Relaxed surfaces of BiFeO3 (R3c)

Miller indices refer to the conventional cell with roughly a = 5.6 Å, c = 13.9 Å. A slab's termination, or an adsorbate's site, needn't be the most stable one. Unless it was free, the lattice is the bulk crystal's, which may come from another functional.

A (02-21) slab with NH3 added as an adsorbate (16 Bi, 16 Fe, 3 H, 1 N and 48 O atoms), relaxed in r2SCAN+U with the first 26 atoms held:
84
Lattice="2.7933 9.4106 0 -11.1733 0 0 0 0 23.5424" pbc="T T F"
O -7.834 4.41 5.69
O -2.248 4.408 5.691
Bi -5.651 5.001 5.718
Bi -0.066 5.002 5.718
O -9.468 0.029 5.923
O -3.884 0.03 5.924
O -4.17 6.76 6.174
O 1.415 6.761 6.173
Fe -5.568 8.083 6.337
Fe 0.018 8.085 6.337
O -6.044 1.989 6.748
O -0.457 1.989 6.748
Bi -8.158 2.549 6.766
Bi -2.571 2.548 6.767
O -6.738 6.559 6.799
O -1.155 6.561 6.798
Fe -8.477 5.666 7.215
Fe -2.89 5.666 7.216
O -4.504 4.299 7.402
O 1.083 4.301 7.401
Bi -10.941 0.122 7.653
Bi -5.356 0.122 7.655
O -5.159 8.703 8.059
O 0.427 8.703 8.059
O -7.248 3.998 8.157
O -1.661 3.998 8.157
Fe -5.584 3.032 8.527
Fe -0.001 3.028 8.536
O -9.62 1.595 8.655
O -4.033 1.593 8.652
O -8.721 6.187 9.103
O -3.156 6.169 9.112
Bi -5.553 6.793 9.303
Bi 0.028 6.782 9.29
O -6.703 1.505 9.378
O -1.112 1.498 9.385
Fe -8.304 0.457 9.647
Fe -2.71 0.452 9.632
O -1.478 8.388 9.836
O -7.057 8.413 9.868
O -5.18 3.676 10.303
O 0.41 3.678 10.31
Bi -8.32 4.309 10.407
Bi -2.751 4.302 10.414
O -4.462 8.239 10.62
O 1.107 8.23 10.617
Fe -8.316 7.328 10.823
Fe -2.729 7.323 10.827
O -1.221 5.855 11.048
O -6.803 5.87 11.068
O -8.619 1.014 11.549
O -3.085 0.965 11.517
Bi -5.629 1.841 11.496
Bi 0.023 1.848 11.525
O -9.417 5.765 11.72
O -3.826 5.759 11.754
O -7.049 3.323 12.308
O -1.469 3.311 12.338
Fe -5.5 4.814 12.285
Fe 0.095 4.82 12.258
O -2.3 7.933 12.685
O -7.967 7.953 12.698
Bi -5.451 8.647 12.737
Bi 0.151 8.572 12.725
O -4.342 3.222 12.822
O -9.936 3.252 12.828
Fe -2.841 2.115 13.11
Fe -8.412 2.226 13.271
O -6.794 0.737 13.536
O -1.228 0.789 13.497
O -0.406 5.889 13.743
O -6.066 5.791 13.804
Bi -8.132 6.135 13.964
Bi -2.485 6.085 13.97
O -9.387 0.691 14.083
O -3.763 0.689 14.089
Fe -2.556 9.175 14.248
Fe -8.199 9.215 14.271
N -7.77 2.871 15.24
H -6.9 3.396 15.195
O -8.294 7.737 15.331
O -2.696 7.697 15.308
H -7.582 1.984 15.696
H -8.435 3.377 15.814

A (02-21) slab with NH3 added as an adsorbate (16 Bi, 16 Fe, 3 H, 1 N and 48 O atoms), relaxed in r2SCAN+U with the first 26 atoms held:
84
Lattice="2.7933 9.4106 0 -11.1733 0 0 0 0 23.5424" pbc="T T F"
O -7.834 4.41 5.69
O -2.248 4.408 5.691
Bi -5.651 5.001 5.718
Bi -0.066 5.002 5.718
O -9.468 0.029 5.923
O -3.884 0.03 5.924
O -4.17 6.76 6.174
O 1.415 6.761 6.173
Fe -5.568 8.083 6.337
Fe 0.018 8.085 6.337
O -6.044 1.989 6.748
O -0.457 1.989 6.748
Bi -8.158 2.549 6.766
Bi -2.571 2.548 6.767
O -6.738 6.559 6.799
O -1.155 6.561 6.798
Fe -8.477 5.666 7.215
Fe -2.89 5.666 7.216
O -4.504 4.299 7.402
O 1.083 4.301 7.401
Bi -10.941 0.122 7.653
Bi -5.356 0.122 7.655
O -5.159 8.703 8.059
O 0.427 8.703 8.059
O -7.248 3.998 8.157
O -1.661 3.998 8.157
Fe -5.585 3.034 8.53
Fe 0.001 3.029 8.536
O -9.621 1.594 8.656
O -4.038 1.595 8.656
O -8.73 6.177 9.109
O -3.145 6.173 9.112
Bi -5.559 6.784 9.295
Bi 0.023 6.781 9.301
O -6.708 1.503 9.389
O -1.119 1.502 9.385
Fe -8.304 0.444 9.64
Fe -2.716 0.452 9.628
O -7.071 8.403 9.836
O -1.485 8.395 9.835
O -5.178 3.689 10.303
O 0.406 3.686 10.31
Bi -8.331 4.323 10.404
Bi -2.729 4.319 10.411
O -4.497 8.223 10.632
O 1.107 8.236 10.626
Fe -8.31 7.337 10.836
Fe -2.741 7.341 10.832
O -6.8 5.867 11.057
O -1.212 5.868 11.063
O -8.675 0.983 11.528
O -3.088 0.967 11.521
Bi 0.006 1.839 11.518
Bi -5.602 1.85 11.5
O -9.418 5.775 11.729
O -3.808 5.77 11.741
O -7.04 3.334 12.342
Fe -5.475 4.827 12.269
Fe 0.107 4.818 12.282
O -1.453 3.318 12.357
O -7.886 7.974 12.689
O -2.305 7.973 12.682
Bi 0.18 8.58 12.732
O -9.912 3.229 12.831
O -4.325 3.238 12.806
Bi -5.526 8.574 12.77
Fe -8.392 2.131 13.117
Fe -2.834 2.125 13.102
O -6.803 0.813 13.509
O -1.208 0.778 13.463
O -5.965 5.93 13.737
O -0.413 5.888 13.763
Bi -2.489 6.145 13.972
Bi -8.048 6.169 13.962
O -9.343 0.718 14.103
O -3.739 0.714 14.112
Fe -2.576 9.247 14.232
Fe -8.201 9.378 14.496
O -8.228 7.741 15.333
O -2.685 7.77 15.305
H -0.102 2.069 16.199
N -0.33 1.085 16.278
H -1.329 1.001 16.436
H 0.15 0.701 17.084

A (02-21) slab (16 Bi, 16 Fe and 48 O atoms), relaxed in r2SCAN+U with the first 26 atoms held:
80
Lattice="2.7933 9.4106 0 -11.1733 0 0 0 0 23.5424" pbc="T T F"
O -7.834 4.41 5.69
O -2.248 4.408 5.691
Bi -5.651 5.001 5.718
Bi -0.066 5.002 5.718
O -9.468 0.029 5.923
O -3.884 0.03 5.924
O -4.17 6.76 6.174
O 1.415 6.761 6.173
Fe -5.568 8.083 6.337
Fe 0.018 8.085 6.337
O -6.044 1.989 6.748
O -0.457 1.989 6.748
Bi -8.158 2.549 6.766
Bi -2.571 2.548 6.767
O -6.738 6.559 6.799
O -1.155 6.561 6.798
Fe -8.477 5.666 7.215
Fe -2.89 5.666 7.216
O -4.504 4.299 7.402
O 1.083 4.301 7.401
Bi -10.941 0.122 7.653
Bi -5.356 0.122 7.655
O -5.159 8.703 8.059
O 0.427 8.703 8.059
O -7.248 3.998 8.157
O -1.661 3.998 8.157
Fe -5.586 3.032 8.53
Fe 0.001 3.032 8.53
O -9.619 1.595 8.651
O -4.033 1.594 8.653
O -8.729 6.174 9.112
O -3.143 6.174 9.113
Bi -5.561 6.787 9.302
Bi 0.025 6.787 9.301
O -6.698 1.504 9.386
O -1.111 1.504 9.385
Fe -8.298 0.454 9.632
Fe -2.71 0.454 9.632
O -7.065 8.4 9.85
O -1.479 8.399 9.85
O -5.182 3.686 10.305
O 0.406 3.685 10.305
Bi -8.324 4.319 10.415
Bi -2.739 4.319 10.416
O -4.479 8.235 10.626
O 1.107 8.236 10.624
Fe -8.319 7.334 10.834
Fe -2.733 7.334 10.836
O -6.8 5.868 11.063
O -1.214 5.867 11.062
O -8.659 0.989 11.516
O -3.069 0.989 11.517
Bi -5.588 1.858 11.511
Bi -0.003 1.859 11.511
O -9.408 5.773 11.735
O -3.821 5.772 11.74
Fe -5.482 4.831 12.284
Fe 0.106 4.832 12.281
O -7.036 3.327 12.359
O -1.451 3.328 12.358
O -7.923 7.965 12.696
O -2.331 7.963 12.695
Bi -5.459 8.591 12.739
Bi 0.13 8.589 12.74
O -9.904 3.248 12.805
O -4.317 3.247 12.807
Fe -8.413 2.136 13.123
Fe -2.827 2.134 13.125
O -6.823 0.783 13.509
O -1.237 0.785 13.514
O -0.404 5.921 13.748
O -5.993 5.917 13.751
Bi -8.068 6.131 13.996
Bi -2.48 6.127 13.995
O -9.373 0.716 14.066
O -3.787 0.714 14.066
Fe -8.182 9.236 14.27
Fe -2.596 9.232 14.268
O -8.269 7.749 15.318
O -2.689 7.746 15.316
